Relaxed crystal structures

CuSn2Bi3 (P4/mmm), relaxed in r2SCAN+rVV10:
{"group": "P4/mmm", "cell": {"a": 3.292, "c": 14.718}, "sites": [["Cu", "1a", 0, 0, 0], ["Sn", "2g", 0, 0, 0.3199], ["Bi", "1d", 0.5, 0.5, 0.5], ["Bi", "2h", 0.5, 0.5, 0.1239]]}

CuSn2Bi3 (P4bm), relaxed in r2SCAN+rVV10:
{"group": "P4bm", "cell": {"a": 6.478, "c": 15.596}, "sites": [["Sn", "4c", 0.2762, 0.7762, 0], ["Cu", "2a", 0, 0, 0.1101], ["Sn", "4c", 0.3419, 0.8419, 0.192], ["Cu", "2a", 0, 0, 0.2774], ["Bi", "4c", 0.3176, 0.8176, 0.3888], ["Bi", "2a", 0, 0, 0.5858], ["Bi", "2b", 0.5, 0, 0.6117], ["Bi", "2a", 0, 0, 0.7817], ["Bi", "2b", 0.5, 0, 0.8094]]}

CoSn2Bi3 (P4bm), no spin, relaxed in r2SCAN+rVV10:
{"group": "P4bm", "cell": {"a": 6.275, "c": 15.83}, "sites": [["Sn", "4c", 0.2414, 0.7414, 0], ["Co", "2a", 0, 0, 0.0992], ["Sn", "4c", 0.3367, 0.8367, 0.1833], ["Co", "2a", 0, 0, 0.265], ["Bi", "4c", 0.204, 0.704, 0.371], ["Bi", "2a", 0, 0, 0.5718], ["Bi", "2b", 0.5, 0, 0.6221], ["Bi", "2a", 0, 0, 0.7662], ["Bi", "2b", 0.5, 0, 0.8328]]}

CuSn2Bi3 (P-3m1), relaxed in r2SCAN+rVV10:
{"group": "P-3m1", "cell": {"a": 4.317, "c": 23.51}, "sites": [["Cu", "2d", "1/3", "2/3", 0.0346], ["Sn", "2d", "2/3", "1/3", 0.0735], ["Sn", "2d", "2/3", "1/3", 0.194], ["Bi", "2d", "1/3", "2/3", 0.2569], ["Bi", "2c", 0, 0, 0.3709], ["Bi", "2d", "2/3", "1/3", 0.4435]]}

CuSn2Bi3 (P3), relaxed in r2SCAN+rVV10:
{"group": "P3", "cell": {"a": 4.518, "c": 126.36}, "sites": [["Cu", "3d", 0.3331, -0.0009, 0], ["Cu", "3d", 0.6603, 0.0006, 0.0158], ["Cu", "1a", 0, 0, 0.0313], ["Cu", "1b", "1/3", "2/3", 0.0318], ["Cu", "1c", "2/3", "1/3", 0.0319], ["Cu", "3d", 0.3316, 0.0009, 0.0475], ["Sn", "1a", 0, 0, 0.0652], ["Sn", "1b", "1/3", "2/3", 0.0739], ["Sn", "1b", "1/3", "2/3", 0.0964], ["Sn", "1c", "2/3", "1/3", 0.1045], ["Sn", "1c", "2/3", "1/3", 0.1268], ["Sn", "1a", 0, 0, 0.1347], ["Sn", "1a", 0, 0, 0.1571], ["Sn", "1b", "1/3", "2/3", 0.165], ["Sn", "1b", "1/3", "2/3", 0.1873], ["Sn", "1c", "2/3", "1/3", 0.1952], ["Sn", "1c", "2/3", "1/3", 0.2175], ["Bi", "1a", 0, 0, 0.2282], ["Bi", "1b", "1/3", "2/3", 0.2482], ["Bi", "1c", "2/3", "1/3", 0.2609], ["Bi", "1a", 0, 0, 0.2801], ["Bi", "1b", "1/3", "2/3", 0.2928], ["Bi", "1c", "2/3", "1/3", 0.3118], ["Bi", "1a", 0, 0, 0.3246], ["Bi", "1b", "1/3", "2/3", 0.3436], ["Bi", "1c", "2/3", "1/3", 0.3564], ["Bi", "1a", 0, 0, 0.3753], ["Bi", "1b", "1/3", "2/3", 0.3881], ["Bi", "1c", "2/3", "1/3", 0.4071], ["Bi", "1a", 0, 0, 0.4198], ["Bi", "1b", "1/3", "2/3", 0.4388], ["Bi", "1c", "2/3", "1/3", 0.4516], ["Bi", "1a", 0, 0, 0.4705], ["Bi", "1b", "1/3", "2/3", 0.4833], ["Bi", "1c", "2/3", "1/3", 0.5022], ["Bi", "1a", 0, 0, 0.515], ["Bi", "1b", "1/3", "2/3", 0.534], ["Bi", "1c", "2/3", "1/3", 0.5467], ["Bi", "1a", 0, 0, 0.5657], ["Bi", "1b", "1/3", "2/3", 0.5784], ["Bi", "1c", "2/3", "1/3", 0.5974], ["Bi", "1a", 0, 0, 0.6102], ["Bi", "1b", "1/3", "2/3", 0.6291], ["Bi", "1c", "2/3", "1/3", 0.6419], ["Bi", "1a", 0, 0, 0.6609], ["Bi", "1b", "1/3", "2/3", 0.6736], ["Bi", "1c", "2/3", "1/3", 0.6926], ["Bi", "1a", 0, 0, 0.7054], ["Bi", "1b", "1/3", "2/3", 0.7244], ["Bi", "1c", "2/3", "1/3", 0.7372], ["Bi", "1a", 0, 0, 0.7563], ["Bi", "1b", "1/3", "2/3", 0.7691], ["Bi", "1c", "2/3", "1/3", 0.789], ["Sn", "1a", 0, 0, 0.7997], ["Sn", "1a", 0, 0, 0.822], ["Sn", "1b", "1/3", "2/3", 0.8299], ["Sn", "1b", "1/3", "2/3", 0.8522], ["Sn", "1c", "2/3", "1/3", 0.8601], ["Sn", "1c", "2/3", "1/3", 0.8825], ["Sn", "1a", 0, 0, 0.8904], ["Sn", "1a", 0, 0, 0.9127], ["Sn", "1b", "1/3", "2/3", 0.9207], ["Sn", "1b", "1/3", "2/3", 0.943], ["Sn", "1c", "2/3", "1/3", 0.9511], ["Sn", "1c", "2/3", "1/3", 0.9736], ["Sn", "1a", 0, 0, 0.9824]]}

CuSn2Bi3 (P-3), relaxed in r2SCAN+rVV10:
{"group": "P-3", "cell": {"a": 4.525, "c": 135.896}, "sites": [["Cu", "1a", 0, 0, 0], ["Cu", "2d", "1/3", "2/3", -0.0001], ["Cu", "6g", 0.3315, -0.0042, 0.0147], ["Cu", "2c", 0, 0, 0.0293], ["Cu", "2d", "2/3", "1/3", 0.029], ["Sn", "2d", "1/3", "2/3", 0.0346], ["Sn", "2d", "2/3", "1/3", 0.0482], ["Sn", "2d", "2/3", "1/3", 0.0695], ["Sn", "2c", 0, 0, 0.077], ["Sn", "2c", 0, 0, 0.0979], ["Sn", "2d", "1/3", "2/3", 0.1052], ["Sn", "2d", "1/3", "2/3", 0.126], ["Sn", "2d", "2/3", "1/3", 0.1333], ["Sn", "2d", "2/3", "1/3", 0.154], ["Sn", "2c", 0, 0, 0.1613], ["Sn", "2c", 0, 0, 0.1821], ["Sn", "2d", "1/3", "2/3", 0.1894], ["Sn", "2d", "1/3", "2/3", 0.2102], ["Bi", "2d", "2/3", "1/3", 0.2201], ["Bi", "2c", 0, 0, 0.2386], ["Bi", "2d", "1/3", "2/3", 0.2504], ["Bi", "2d", "2/3", "1/3", 0.2682], ["Bi", "2c", 0, 0, 0.28], ["Bi", "2d", "1/3", "2/3", 0.2976], ["Bi", "2d", "2/3", "1/3", 0.3095], ["Bi", "2c", 0, 0, 0.3271], ["Bi", "2d", "1/3", "2/3", 0.3389], ["Bi", "2d", "2/3", "1/3", 0.3565], ["Bi", "2c", 0, 0, 0.3684], ["Bi", "2d", "1/3", "2/3", 0.3858], ["Bi", "2d", "2/3", "1/3", 0.3978], ["Bi", "2c", 0, 0, 0.4151], ["Bi", "2d", "1/3", "2/3", 0.4272], ["Bi", "2d", "2/3", "1/3", 0.4439], ["Bi", "2c", 0, 0, 0.4564], ["Bi", "2d", "1/3", "2/3", 0.4723], ["Bi", "2d", "2/3", "1/3", 0.4855], ["Bi", "1b", 0, 0, 0.5]]}

CuSn2Bi3 (P3m1), relaxed in r2SCAN+rVV10:
{"group": "P3m1", "cell": {"a": 4.386, "c": 138.585}, "sites": [["Cu", "1a", 0, 0, 0.0089], ["Cu", "1a", 0, 0, 0.0265], ["Cu", "1a", 0, 0, 0.0439], ["Cu", "1a", 0, 0, 0.0613], ["Cu", "1a", 0, 0, 0.0787], ["Cu", "1a", 0, 0, 0.0962], ["Cu", "1a", 0, 0, 0.1136], ["Cu", "1a", 0, 0, 0.1311], ["Cu", "1a", 0, 0, 0.1485], ["Cu", "1a", 0, 0, 0.1659], ["Cu", "1a", 0, 0, 0.1833], ["Cu", "1a", 0, 0, 0.2007], ["Cu", "1a", 0, 0, 0.218], ["Sn", "1b", "1/3", "2/3", 0.0017], ["Sn", "1c", "2/3", "1/3", 0.0173], ["Sn", "1b", "1/3", "2/3", 0.0354], ["Sn", "1c", "2/3", "1/3", 0.0525], ["Sn", "1b", "1/3", "2/3", 0.07], ["Sn", "1c", "2/3", "1/3", 0.0875], ["Sn", "1b", "1/3", "2/3", 0.1049], ["Sn", "1c", "2/3", "1/3", 0.1223], ["Sn", "1b", "1/3", "2/3", 0.1397], ["Sn", "1c", "2/3", "1/3", 0.1572], ["Sn", "1b", "1/3", "2/3", 0.1745], ["Sn", "1c", "2/3", "1/3", 0.1919], ["Sn", "1b", "1/3", "2/3", 0.2089], ["Sn", "1c", "2/3", "1/3", 0.2266], ["Sn", "1a", 0, 0, 0.2372], ["Sn", "1a", 0, 0, 0.2575], ["Sn", "1b", "1/3", "2/3", 0.2654], ["Sn", "1b", "1/3", "2/3", 0.2857], ["Sn", "1c", "2/3", "1/3", 0.2936], ["Sn", "1c", "2/3", "1/3", 0.3139], ["Sn", "1a", 0, 0, 0.3217], ["Sn", "1a", 0, 0, 0.342], ["Sn", "1b", "1/3", "2/3", 0.3498], ["Sn", "1b", "1/3", "2/3", 0.37], ["Sn", "1c", "2/3", "1/3", 0.3778], ["Sn", "1c", "2/3", "1/3", 0.3981], ["Bi", "1b", "1/3", "2/3", 0.4083], ["Bi", "1a", 0, 0, 0.4277], ["Bi", "1c", "2/3", "1/3", 0.4397], ["Bi", "1b", "1/3", "2/3", 0.4582], ["Bi", "1a", 0, 0, 0.4702], ["Bi", "1c", "2/3", "1/3", 0.4885], ["Bi", "1b", "1/3", "2/3", 0.5005], ["Bi", "1a", 0, 0, 0.5188], ["Bi", "1c", "2/3", "1/3", 0.5308], ["Bi", "1b", "1/3", "2/3", 0.5491], ["Bi", "1a", 0, 0, 0.5611], ["Bi", "1c", "2/3", "1/3", 0.5794], ["Bi", "1b", "1/3", "2/3", 0.5914], ["Bi", "1a", 0, 0, 0.6097], ["Bi", "1c", "2/3", "1/3", 0.6217], ["Bi", "1b", "1/3", "2/3", 0.64], ["Bi", "1a", 0, 0, 0.652], ["Bi", "1c", "2/3", "1/3", 0.6702], ["Bi", "1b", "1/3", "2/3", 0.6823], ["Bi", "1a", 0, 0, 0.7005], ["Bi", "1c", "2/3", "1/3", 0.7126], ["Bi", "1b", "1/3", "2/3", 0.7308], ["Bi", "1a", 0, 0, 0.7429], ["Bi", "1c", "2/3", "1/3", 0.7611], ["Bi", "1b", "1/3", "2/3", 0.7732], ["Bi", "1a", 0, 0, 0.7914], ["Bi", "1c", "2/3", "1/3", 0.8035], ["Bi", "1b", "1/3", "2/3", 0.8217], ["Bi", "1a", 0, 0, 0.8338], ["Bi", "1c", "2/3", "1/3", 0.852], ["Bi", "1b", "1/3", "2/3", 0.8641], ["Bi", "1a", 0, 0, 0.8823], ["Bi", "1c", "2/3", "1/3", 0.8944], ["Bi", "1b", "1/3", "2/3", 0.9126], ["Bi", "1a", 0, 0, 0.9247], ["Bi", "1c", "2/3", "1/3", 0.9427], ["Bi", "1b", "1/3", "2/3", 0.955], ["Bi", "1a", 0, 0, 0.9726], ["Bi", "1c", "2/3", "1/3", 0.9853]]}

CuSn2Bi3 (P3m1), relaxed in r2SCAN+rVV10:
{"group": "P3m1", "cell": {"a": 4.439, "c": 40.073}, "sites": [["Cu", "1a", 0, 0, 0], ["Cu", "1a", 0, 0, 0.0615], ["Cu", "1a", 0, 0, 0.1229], ["Cu", "1b", "1/3", "2/3", 0.2134], ["Sn", "1a", 0, 0, 0.19], ["Sn", "1a", 0, 0, 0.9322], ["Sn", "1b", "1/3", "2/3", 0.0313], ["Sn", "1b", "1/3", "2/3", 0.1429], ["Sn", "1b", "1/3", "2/3", 0.2837], ["Sn", "1c", "2/3", "1/3", 0.0903], ["Sn", "1c", "2/3", "1/3", 0.2376], ["Sn", "1c", "2/3", "1/3", 0.98], ["Bi", "1a", 0, 0, 0.3218], ["Bi", "1a", 0, 0, 0.4846], ["Bi", "1a", 0, 0, 0.6287], ["Bi", "1a", 0, 0, 0.7921], ["Bi", "1b", "1/3", "2/3", 0.4237], ["Bi", "1b", "1/3", "2/3", 0.5872], ["Bi", "1b", "1/3", "2/3", 0.7313], ["Bi", "1b", "1/3", "2/3", 0.8942], ["Bi", "1c", "2/3", "1/3", 0.3818], ["Bi", "1c", "2/3", "1/3", 0.5261], ["Bi", "1c", "2/3", "1/3", 0.6897], ["Bi", "1c", "2/3", "1/3", 0.834]]}
